Relaxed structures from a DFT study of C on Si's site near the interface of SiO2 on 4H-SiC(1-100)

They can include metastable forms and reference structures, such as a clean host or a free molecule. Learned potentials proposed many of the starting structures, and made any amorphous part.

A periodic cell (C81H4O69Si111), relaxed in r2SCAN:
265
Lattice="12.3112 0 0 0 10.0772 0 -0.1149 0.7693 25.09" pbc="T T T"
Si 7.628 5.169 0.191
Si 4.533 5.281 0.18
C 7.765 7.074 0.211
C 4.61 7.195 0.162
H 3.06 10.042 0.208
Si 1.484 5.295 0.326
C 1.495 7.187 0.254
Si 10.755 5.147 0.357
C 10.747 7.039 0.38
Si 6.101 2.695 1.145
Si 3.032 2.786 1.132
C 9.158 4.544 1.133
C 6.08 4.579 1.058
Si 3.063 7.767 1.144
Si 6.167 7.776 1.062
Si 9.189 2.7 1.233
Si 12.299 2.654 1.171
C 12.304 4.54 1.187
C 3.041 4.68 1.195
Si 9.218 7.762 1.206
Si 12.284 7.764 1.198
C 3.054 9.634 1.229
C 12.233 9.643 1.218
C 6.171 9.659 1.172
C 9.196 9.656 1.191
C 1.533 2.092 2.041
C 4.557 2.106 2.016
Si 1.503 0.199 2.06
Si 4.609 0.208 2.053
Si 7.669 0.193 2.098
Si 10.717 0.191 2.122
C 7.638 2.089 2.073
C 10.745 2.085 2.083
Si 6.115 5.221 2.88
Si 9.184 5.216 2.921
C 3.062 7.145 2.935
C 6.153 7.119 2.86
Si 12.285 5.207 2.961
Si 3.052 5.256 2.959
C 9.211 7.111 2.955
C 12.285 7.109 2.959
Si 1.517 2.711 3.824
Si 4.578 2.714 3.808
Si 7.655 2.711 3.832
Si 10.742 2.708 3.844
C 1.515 4.602 3.85
C 4.593 4.607 3.817
C 7.648 4.597 3.804
C 10.728 4.597 3.828
Si 7.667 7.734 3.818
Si 1.517 7.754 3.837
Si 4.615 7.757 3.8
C 1.503 9.642 3.839
C 4.62 9.645 3.848
C 7.672 9.621 3.849
Si 10.742 7.737 3.853
C 10.717 9.626 3.894
Si 3.058 0.189 4.713
Si 12.275 0.19 4.736
C 3.049 2.085 4.706
C 6.12 2.081 4.691
C 9.199 2.081 4.717
C 12.283 2.087 4.716
Si 6.168 0.195 4.751
Si 9.166 0.191 4.774
Si 1.507 5.233 5.623
Si 4.607 5.225 5.598
Si 7.661 5.214 5.593
Si 10.722 5.224 5.611
C 1.513 7.129 5.618
C 4.624 7.142 5.593
C 7.67 7.108 5.593
C 10.724 7.134 5.63
Si 3.046 2.708 6.475
Si 6.142 2.65 6.47
Si 9.195 2.653 6.503
Si 12.275 2.711 6.488
C 3.058 4.602 6.498
C 6.138 4.557 6.475
C 9.19 4.561 6.493
C 12.265 4.603 6.502
Si 3.068 7.747 6.49
Si 12.273 7.747 6.511
Si 6.171 7.774 6.496
Si 9.173 7.773 6.512
C 3.074 9.635 6.487
C 12.255 9.635 6.506
C 6.301 9.696 6.578
C 9.044 9.698 6.599
C 4.587 2.078 7.332
C 7.668 1.878 7.356
C 1.497 2.084 7.359
C 10.753 2.09 7.402
Si 1.506 10.266 7.38
Si 4.637 10.268 7.369
C 7.677 10.252 7.371
Si 10.704 10.275 7.411
Si 6.127 5.212 8.232
C 6.145 7.106 8.242
Si 3.054 5.226 8.285
Si 9.205 5.216 8.26
Si 12.262 5.229 8.285
C -0.037 7.12 8.292
C 3.061 7.119 8.273
C 9.211 7.112 8.266
C 7.676 9.699 8.94
Si 1.487 2.7 9.129
Si 4.592 2.71 9.079
Si 7.665 2.655 9.101
C 7.657 4.56 9.077
Si 4.623 7.73 9.14
Si 7.675 7.778 9.103
C 4.593 9.613 9.119
Si 10.753 2.719 9.186
C 1.489 4.59 9.153
C 4.607 4.596 9.167
C 10.729 4.608 9.212
Si 1.514 7.745 9.157
Si 10.73 7.746 9.182
C 1.501 9.632 9.155
C 10.759 9.635 9.173
C 3.053 2.049 9.912
Si 6.142 10.273 9.929
C 6.105 2.073 9.951
C 9.201 2.082 10.016
Si 3.061 10.229 10.004
Si 9.204 10.282 9.987
C -0.015 2.1 10.109
Si -0.024 10.273 10.082
Si 7.648 5.232 10.819
Si 1.484 5.238 10.921
C 1.52 7.128 10.935
C 4.663 7.115 10.925
C 7.682 7.152 10.896
Si 4.647 5.223 10.979
Si 10.719 5.261 11.018
C 10.714 7.153 10.99
Si 3.037 2.702 11.61
Si 6.069 2.681 11.701
C 3.035 4.59 11.745
C 6.16 9.679 11.705
Si 9.208 2.69 11.784
C 6.21 4.556 11.844
C 9.119 4.57 11.765
Si 3.113 7.699 11.776
Si -0.03 7.766 11.81
Si 6.179 7.808 11.804
C 3.077 9.57 11.788
C 9.206 9.697 11.789
Si -0.016 2.756 11.928
C -0.046 4.652 11.931
Si 9.172 7.823 11.851
C -0.018 9.628 11.878
C 1.612 2.05 12.647
C 4.52 2.092 12.582
C 7.603 2.121 12.617
Si 4.61 10.279 12.616
Si 7.65 10.333 12.64
C 10.729 2.088 12.71
Si 1.571 10.223 12.686
Si 10.752 10.292 12.766
O 8.696 4.951 13.138
O 3.285 6.927 13.232
O 12.241 7.109 13.313
O 6.383 7.504 13.435
Si 7.153 4.452 13.51
Si 2.991 5.334 13.453
O 8.97 7.571 13.485
Si 0.081 5.511 13.618
H 10.657 2.469 13.738
O 2.126 2.52 13.948
O 7.308 2.838 13.872
H 4.682 9.807 14.015
Si 3.771 2.77 14.122
O 1.563 5.247 14.196
O 1.73 9.716 14.217
O 7.607 9.729 14.158
O 4.007 4.398 14.324
Si 7.653 8.101 14.315
O 10.797 9.817 14.339
O 6.637 5.129 14.848
O 11.38 5.1 14.807
O 4.205 2.07 15.486
O 2.782 7.736 15.745
Si 1.752 8.998 15.662
O 7.644 7.828 15.911
O 0.223 8.524 15.945
Si 11.174 9.416 15.871
Si 11.335 4.698 16.373
Si 6.107 5.163 16.372
O 11.011 3.113 16.462
O 5.073 6.412 16.453
O 9.946 8.687 16.597
O 11.514 0.632 16.762
Si 3.982 7.526 16.831
O 2.27 10.096 16.751
Si 4.198 2.838 16.914
O 5.488 3.785 16.952
O 2.956 3.861 17.084
O 0.455 4.941 17.135
O 10.131 5.476 17.1
O 4.617 9.028 17.089
O 7.428 5.269 17.248
Si 8.493 8.362 17.228
Si 11.695 2.039 17.46
O 0.934 2.431 17.708
Si 3.581 10.15 17.719
Si 1.536 3.933 17.832
O 4.167 1.573 17.933
Si 8.795 5.544 18.011
O 7.768 9.649 17.955
O 3.252 7.102 18.221
O 8.656 7.154 18.336
O 11.032 2.127 18.924
O 8.886 4.376 19.153
O 3.182 9.595 19.191
O 1.816 4.341 19.37
Si 8.016 10.209 19.495
Si 3.332 8.016 19.561
O 9.588 9.79 19.618
O 7.891 1.793 19.78
O 4.815 7.777 20.15
Si 8.56 3.256 20.316
O 11.692 8.16 20.355
Si 11.283 2.161 20.526
O 2.084 7.609 20.478
O 7.01 9.321 20.468
Si 10.669 9.378 20.745
Si 1.209 4.342 20.869
O 11.535 0.645 21.048
O 0.206 3.081 21.002
O 9.91 2.799 21.093
O 0.39 5.738 21.063
Si 0.61 7.346 21.078
Si 6.109 8.073 21.068
O 6.936 6.682 21.24
O 7.785 4.184 21.44
O 2.435 4.149 21.947
O 9.672 8.986 21.948
Si 7.803 5.653 22.164
O 9.243 6.433 22.354
O 5.49 8.347 22.532
O 0.617 7.9 22.585
Si 9.376 7.9 23.073
O 2.934 8.965 23.124
Si 2.741 4.511 23.495
Si 4.473 8.93 23.621
O 7.312 5.474 23.715
Si 1.405 8.792 23.659
O 0.768 10.306 23.708
O 4.963 10.497 23.75
O 4.093 5.422 23.759
O 7.645 0.9 23.873
O 10.495 0.869 23.903
O 1.458 5.426 23.915
O 7.999 8.248 23.91
H 10.701 5.496 24.038
O 10.653 8.132 24.052
Si 11.981 1.039 24.584
Si 6.169 1.12 24.566
Si 9.071 1.207 24.612
O 2.859 3.265 24.574
O -0.093 2.658 24.78
O 5.958 2.73 24.755
O 9.083 2.83 24.821

A periodic cell (C81H4O69Si111, charge +1, net moment 1 μB), relaxed in r2SCAN:
265
Lattice="12.3112 0 0 0 10.0772 0 -0.1149 0.7693 25.09" pbc="T T T"
Si 7.633 5.166 0.182
Si 4.539 5.278 0.172
C 7.772 7.071 0.209
C 1.508 7.184 0.245
C 4.62 7.192 0.159
H 3.085 10.037 0.204
Si 10.762 5.143 0.347
Si 1.493 5.293 0.316
C 10.755 7.035 0.373
Si 6.106 2.695 1.141
Si 3.038 2.785 1.123
C 9.164 4.54 1.129
C 6.086 4.578 1.058
Si 3.075 7.763 1.135
Si 6.175 7.773 1.055
Si -0.005 2.651 1.16
Si 9.196 2.697 1.226
C 0 4.536 1.18
C 3.048 4.678 1.192
Si 9.225 7.757 1.199
Si 12.296 7.759 1.182
C 3.07 9.631 1.226
C 12.252 9.638 1.197
C 6.18 9.656 1.171
C 9.203 9.652 1.187
Si 1.516 0.196 2.044
Si 4.621 0.208 2.049
C 1.539 2.088 2.035
C 4.563 2.106 2.015
Si 7.675 0.19 2.092
Si 10.738 0.184 2.09
C 7.644 2.086 2.074
C 10.751 2.077 2.078
Si 6.12 5.22 2.873
Si 9.19 5.21 2.912
Si 12.293 5.198 2.949
C -0.011 7.099 2.947
C 3.075 7.145 2.932
C 6.162 7.119 2.861
Si 3.057 5.256 2.951
C 9.219 7.106 2.954
Si 1.521 2.708 3.815
Si 4.575 2.72 3.798
Si 7.66 2.713 3.825
Si 10.749 2.697 3.836
C 1.521 4.597 3.846
C 4.597 4.61 3.817
C 7.653 4.596 3.805
C 10.732 4.581 3.82
Si 1.528 7.748 3.826
Si 7.675 7.729 3.814
Si 10.761 7.72 3.836
Si 4.627 7.758 3.797
C 1.521 9.637 3.828
C 4.638 9.648 3.857
C 7.68 9.618 3.859
C 10.758 9.611 3.852
Si -0.014 0.182 4.72
Si 3.067 0.191 4.704
Si 9.211 0.178 4.717
C 3.052 2.086 4.705
C 6.121 2.094 4.691
C 9.197 2.065 4.722
C 12.288 2.079 4.714
Si 6.177 0.219 4.752
Si 1.51 5.227 5.615
Si 4.605 5.232 5.593
Si 7.66 5.208 5.589
Si 10.733 5.189 5.601
C 1.527 7.121 5.612
C 7.678 7.111 5.599
C 10.759 7.087 5.61
C 4.636 7.152 5.598
C 9.358 9.569 6.431
Si 9.192 2.621 6.505
Si 3.034 2.716 6.469
Si 6.107 2.674 6.457
Si 12.275 2.704 6.483
C 9.181 4.535 6.5
C 3.058 4.606 6.499
C 6.134 4.564 6.479
C 12.271 4.589 6.504
Si -0.02 7.732 6.504
Si 3.072 7.742 6.49
Si 9.219 7.716 6.488
Si 6.178 7.77 6.512
C -0.003 9.622 6.494
C 3.078 9.632 6.483
C 6.303 9.728 6.623
C 4.572 2.084 7.338
C 7.591 1.846 7.399
C 1.494 2.082 7.364
C 10.748 2.075 7.407
Si 1.522 10.266 7.384
Si 4.582 10.286 7.389
Si 10.779 10.263 7.406
C 7.355 0.309 7.546
Si 6.116 5.213 8.238
C 6.133 7.106 8.248
Si 3.047 5.229 8.287
Si 9.203 5.213 8.265
Si 12.261 5.228 8.285
C -0.039 7.12 8.29
C 3.057 7.122 8.275
C 9.207 7.116 8.26
C 7.638 9.73 8.915
Si 1.482 2.705 9.134
Si 4.579 2.723 9.09
Si 7.656 2.681 9.141
C 7.649 4.569 9.083
Si 4.61 7.728 9.149
Si 7.659 7.775 9.091
C 4.581 9.618 9.126
Si 10.754 2.725 9.191
C 1.486 4.593 9.156
C 4.6 4.603 9.173
C 10.725 4.611 9.213
Si 1.508 7.746 9.161
Si 10.728 7.746 9.182
C 1.495 9.633 9.159
C 10.75 9.637 9.168
C 3.046 2.053 9.921
C 6.091 2.083 9.97
C 9.197 2.099 10.022
Si 3.043 10.234 10.023
Si 6.089 10.295 9.977
Si 9.2 10.31 9.982
C -0.021 2.104 10.113
Si -0.03 10.277 10.091
Si 7.641 5.245 10.829
Si 1.478 5.242 10.928
C 1.514 7.134 10.938
C 4.656 7.122 10.93
C 7.675 7.17 10.886
Si 4.639 5.23 10.99
Si 10.717 5.268 11.024
C 10.709 7.159 10.986
Si 3.029 2.71 11.623
Si 6.059 2.695 11.726
C 6.149 9.684 11.724
Si 9.205 2.703 11.799
C 3.029 4.597 11.751
C 9.113 4.582 11.771
Si 3.104 7.704 11.786
Si -0.036 7.771 11.815
Si 6.172 7.811 11.811
Si 9.168 7.834 11.846
C 3.07 9.576 11.799
C 9.194 9.709 11.775
Si -0.021 2.764 11.937
C 6.205 4.569 11.854
C -0.052 4.658 11.934
C -0.026 9.634 11.881
C 4.51 2.099 12.596
C 7.599 2.131 12.624
Si 4.594 10.287 12.639
C 1.605 2.057 12.656
C 10.724 2.095 12.716
Si 1.561 10.23 12.701
Si 7.647 10.343 12.65
Si 10.746 10.299 12.771
O 8.691 4.962 13.142
O 3.282 6.933 13.236
O 12.229 7.114 13.314
O 6.385 7.505 13.434
Si 7.151 4.465 13.527
Si 2.985 5.342 13.464
O 8.967 7.581 13.474
Si 0.071 5.517 13.627
H 10.656 2.474 13.746
O 7.303 2.848 13.878
O 2.116 2.531 13.954
H 4.676 9.807 14.033
Si 3.76 2.778 14.139
O 1.555 5.256 14.199
O 1.725 9.721 14.225
O 7.607 9.731 14.159
O 4.002 4.406 14.327
Si 7.654 8.101 14.321
O 10.785 9.813 14.333
O 11.367 5.099 14.805
O 6.634 5.139 14.861
O 4.2 2.073 15.494
O 2.776 7.739 15.746
Si 1.746 8.999 15.674
O 7.643 7.825 15.911
O 0.214 8.522 15.938
Si 11.167 9.416 15.872
Si 11.324 4.699 16.377
Si 6.1 5.169 16.389
O 11 3.115 16.46
O 5.066 6.417 16.453
O 9.94 8.685 16.591
O 11.509 0.637 16.749
Si 3.975 7.531 16.837
O 2.261 10.097 16.761
Si 4.191 2.841 16.926
O 5.482 3.787 16.956
O 2.949 3.865 17.078
O 0.447 4.944 17.129
O 10.12 5.48 17.095
O 4.609 9.033 17.092
Si 8.491 8.362 17.234
O 7.418 5.275 17.263
Si 11.689 2.04 17.457
O 0.927 2.434 17.698
Si 3.573 10.152 17.73
Si 1.527 3.936 17.828
O 4.157 1.576 17.942
Si 8.791 5.546 18.019
O 7.765 9.651 17.951
O 3.247 7.103 18.224
O 8.655 7.157 18.341
O 11.03 2.122 18.922
O 8.889 4.376 19.157
O 3.177 9.592 19.2
O 1.81 4.341 19.365
Si 8.015 10.209 19.491
Si 3.328 8.013 19.567
O 9.587 9.784 19.612
O 7.892 1.791 19.778
O 4.811 7.774 20.155
Si 8.563 3.251 20.316
O 11.687 8.151 20.356
Si 11.283 2.155 20.524
O 2.081 7.601 20.482
O 7.011 9.319 20.464
Si 10.667 9.373 20.739
Si 1.207 4.335 20.865
O 0.208 3.072 21.002
O 11.534 10.715 21.046
O 9.912 2.793 21.095
O 0.386 5.729 21.068
Si 0.606 7.337 21.076
Si 6.113 8.07 21.062
O 6.941 6.679 21.235
O 7.787 4.178 21.442
O 2.439 4.142 21.94
O 9.669 8.985 21.946
Si 7.803 5.647 22.158
O 9.243 6.427 22.359
O 5.507 8.345 22.533
O 0.617 7.891 22.586
Si 9.377 7.896 23.067
O 2.945 8.956 23.116
Si 2.748 4.504 23.484
Si 1.414 8.787 23.644
Si 4.483 8.926 23.611
O 7.31 5.471 23.712
O 0.783 10.304 23.691
O 4.099 5.417 23.756
O 4.965 10.494 23.753
O 7.649 0.897 23.867
O 10.502 0.867 23.898
O 1.465 5.418 23.911
O 8.004 8.25 23.912
H 10.706 5.489 24.029
O 10.655 8.13 24.049
Si 11.994 1.037 24.563
Si 6.174 1.118 24.559
Si 9.076 1.203 24.601
O 2.867 3.261 24.57
O -0.086 2.656 24.773
O 5.964 2.728 24.755
O 9.086 2.825 24.818

A periodic cell (C81H4O69Si111, charge +1, net moment 1 μB), relaxed in r2SCAN:
265
Lattice="12.3112 0 0 0 10.0772 0 -0.1149 0.7693 25.09" pbc="T T T"
Si 7.626 5.181 0.178
Si 4.53 5.293 0.168
C 7.764 7.086 0.2
C 1.493 7.198 0.246
C 4.606 7.207 0.154
H 3.046 10.048 0.193
Si 10.756 5.158 0.344
Si 1.484 5.308 0.313
C 10.747 7.05 0.371
Si 6.164 7.786 1.044
Si 6.097 2.71 1.128
Si 3.028 2.8 1.118
C 6.078 4.592 1.05
C 9.157 4.557 1.124
Si 3.06 7.777 1.132
Si 9.19 2.714 1.216
Si 12.301 2.667 1.156
C 12.304 4.553 1.179
C 3.039 4.693 1.188
Si 9.217 7.772 1.19
Si 12.284 7.775 1.187
C 3.048 9.645 1.216
C 6.166 9.671 1.155
C 9.196 9.668 1.175
C 12.234 9.654 1.207
Si 1.5 0.212 2.05
Si 4.602 0.222 2.024
C 1.531 2.104 2.034
C 4.554 2.119 2.003
Si 7.667 0.205 2.066
Si 10.719 0.205 2.097
C 7.636 2.1 2.059
C 10.746 2.098 2.07
C 6.15 7.132 2.849
Si 6.111 5.233 2.865
Si 9.185 5.227 2.905
Si 12.286 5.22 2.949
Si 3.047 5.27 2.948
C 9.21 7.123 2.945
C 3.059 7.158 2.93
C 12.284 7.122 2.955
Si 1.515 2.725 3.814
Si 4.564 2.732 3.787
Si 7.653 2.73 3.809
Si 10.751 2.726 3.824
C 1.513 4.615 3.845
C 4.59 4.623 3.809
C 7.647 4.609 3.792
C 10.727 4.613 3.82
Si 7.665 7.738 3.797
Si 10.741 7.744 3.843
Si 1.515 7.766 3.832
Si 4.613 7.764 3.788
C 7.668 9.632 3.83
C 1.5 9.654 3.836
C 4.608 9.654 3.827
C 10.723 9.635 3.877
Si 3.052 0.203 4.706
Si 6.148 0.221 4.674
Si 9.177 0.216 4.702
Si 12.275 0.203 4.731
C 3.046 2.098 4.699
C 6.111 2.095 4.668
C 9.202 2.094 4.696
C 12.281 2.099 4.71
Si 1.506 5.247 5.617
Si 4.602 5.241 5.588
Si 7.66 5.218 5.577
Si 10.724 5.239 5.602
C 1.511 7.144 5.618
C 7.668 7.111 5.577
C 4.631 7.163 5.592
C 10.714 7.154 5.63
Si 6.108 2.68 6.441
Si 3.038 2.722 6.467
Si 9.223 2.68 6.475
Si 12.279 2.724 6.481
C 3.057 4.614 6.493
C 6.135 4.569 6.464
C 9.189 4.57 6.482
C 12.263 4.614 6.497
Si 3.069 7.756 6.492
Si 6.189 7.772 6.49
Si 9.151 7.77 6.507
Si 12.268 7.757 6.513
C 3.084 9.647 6.485
C 12.239 9.647 6.506
C 6.34 9.732 6.55
C 8.994 9.731 6.578
C 7.663 0.319 6.979
C 7.661 1.846 7.26
C 4.583 2.095 7.327
C 1.495 2.091 7.356
C 10.752 2.105 7.398
Si 1.504 10.274 7.38
Si 4.641 10.296 7.37
Si 10.694 10.302 7.418
Si 6.125 5.204 8.228
C 6.154 7.107 8.244
Si 3.053 5.227 8.284
Si 9.208 5.207 8.258
Si 12.263 5.23 8.285
C 3.064 7.12 8.273
C 9.204 7.111 8.267
C 12.271 7.121 8.292
Si 7.666 2.613 9.099
Si 1.487 2.701 9.131
Si 4.589 2.709 9.084
C 7.657 4.526 9.063
Si 4.625 7.722 9.145
C 4.605 9.608 9.114
Si 10.756 2.716 9.192
C 1.489 4.589 9.151
C 4.609 4.592 9.166
C 10.727 4.603 9.21
Si 1.514 7.742 9.159
Si 7.677 7.707 9.167
Si 10.728 7.738 9.19
C 1.502 9.63 9.152
C 10.75 9.629 9.174
C 7.686 9.553 9.33
C 3.054 2.044 9.912
C 6.106 2.048 9.947
C 9.202 2.054 10.012
Si 3.061 10.224 10.007
Si 6.111 10.252 10.008
C -0.015 2.094 10.108
Si -0.021 10.268 10.087
Si 9.24 10.257 10.077
Si 7.647 5.184 10.833
Si 1.483 5.23 10.924
C 1.518 7.121 10.934
C 4.666 7.103 10.929
C 7.682 7.088 10.945
Si 4.647 5.21 10.984
Si 10.721 5.248 11.023
C 10.711 7.14 10.996
Si 3.036 2.692 11.617
Si 6.068 2.658 11.714
C 3.034 4.58 11.746
Si 9.21 2.666 11.795
C 6.206 4.527 11.849
C 9.125 4.539 11.768
Si 3.111 7.689 11.778
Si -0.029 7.756 11.816
Si 6.174 7.777 11.841
C 3.077 9.56 11.787
C 6.137 9.656 11.775
Si -0.014 2.747 11.935
C -0.045 4.642 11.931
Si 9.177 7.792 11.891
C -0.019 9.618 11.88
C 9.229 9.673 11.862
C 4.517 2.075 12.588
C 7.605 2.098 12.629
C 1.613 2.038 12.651
C 10.734 2.074 12.716
Si 1.57 10.209 12.692
Si 4.586 10.263 12.662
Si 7.65 10.31 12.688
Si 10.77 10.278 12.811
O 8.697 4.929 13.134
O 3.286 6.918 13.23
O 12.237 7.097 13.315
Si 7.155 4.435 13.524
Si 2.991 5.327 13.458
O 6.382 7.476 13.466
O 8.97 7.541 13.52
Si 0.078 5.499 13.626
H 10.655 2.473 13.738
O 2.127 2.511 13.949
O 7.309 2.821 13.878
Si 3.771 2.764 14.131
H 4.62 9.801 14.065
O 1.563 5.238 14.195
O 1.727 9.688 14.214
O 7.605 9.701 14.199
O 4.011 4.392 14.32
Si 7.651 8.07 14.353
O 10.834 9.818 14.378
O 11.375 5.078 14.803
O 6.647 5.113 14.86
O 4.212 2.064 15.489
O 2.796 7.722 15.744
Si 1.764 8.981 15.669
O 7.644 7.796 15.943
Si 11.19 9.396 15.912
O 0.239 8.504 15.966
Si 11.337 4.671 16.373
Si 6.117 5.15 16.389
O 11.025 3.083 16.453
O 5.08 6.396 16.457
O 9.949 8.658 16.602
O 2.288 10.091 16.74
O 11.517 0.601 16.82
Si 3.991 7.511 16.838
Si 4.206 2.825 16.924
O 5.498 3.769 16.957
O 2.963 3.848 17.088
O 0.46 4.921 17.122
O 10.134 5.447 17.101
O 4.626 9.012 17.096
O 7.437 5.256 17.262
Si 8.502 8.341 17.252
Si 11.702 2.027 17.478
O 0.943 2.415 17.714
Si 3.59 10.137 17.721
Si 1.54 3.92 17.832
O 4.179 1.558 17.937
Si 8.806 5.526 18.024
O 7.772 9.632 17.962
O 3.256 7.087 18.225
O 8.674 7.135 18.357
O 11.035 2.152 18.937
O 8.897 4.362 19.167
O 3.177 9.583 19.188
O 1.808 4.337 19.368
Si 8.02 10.205 19.497
Si 3.333 8.006 19.562
O 9.596 9.793 19.611
O 7.892 1.785 19.785
O 4.817 7.775 20.153
Si 8.564 3.243 20.327
O 11.695 8.158 20.346
Si 11.286 2.162 20.538
O 2.089 7.599 20.484
O 7.018 9.317 20.474
Si 10.677 9.378 20.735
Si 1.205 4.342 20.866
O 0.206 3.082 21.023
O 11.545 10.718 21.046
O 9.908 2.783 21.114
O 0.385 5.736 21.066
Si 0.609 7.343 21.072
Si 6.114 8.07 21.065
O 6.939 6.678 21.238
O 7.788 4.177 21.447
O 2.44 4.155 21.939
O 9.677 8.988 21.94
Si 7.804 5.649 22.158
O 9.243 6.431 22.36
O 5.498 8.346 22.534
O 0.611 7.904 22.58
Si 9.378 7.903 23.063
O 2.933 8.97 23.114
Si 2.742 4.519 23.482
Si 1.403 8.799 23.643
Si 4.472 8.937 23.605
O 7.307 5.478 23.711
O 0.773 10.315 23.7
O 4.957 10.505 23.736
O 4.093 5.431 23.753
O 7.644 0.913 23.858
O 10.498 0.881 23.891
O 1.459 5.433 23.908
O 8.003 8.262 23.904
H 10.704 5.503 24.028
O 10.654 8.142 24.046
Si 6.165 1.132 24.543
Si 11.984 1.051 24.567
Si 9.071 1.22 24.59
O 2.858 3.275 24.567
O 5.954 2.741 24.742
O -0.09 2.67 24.77
O 9.083 2.842 24.808
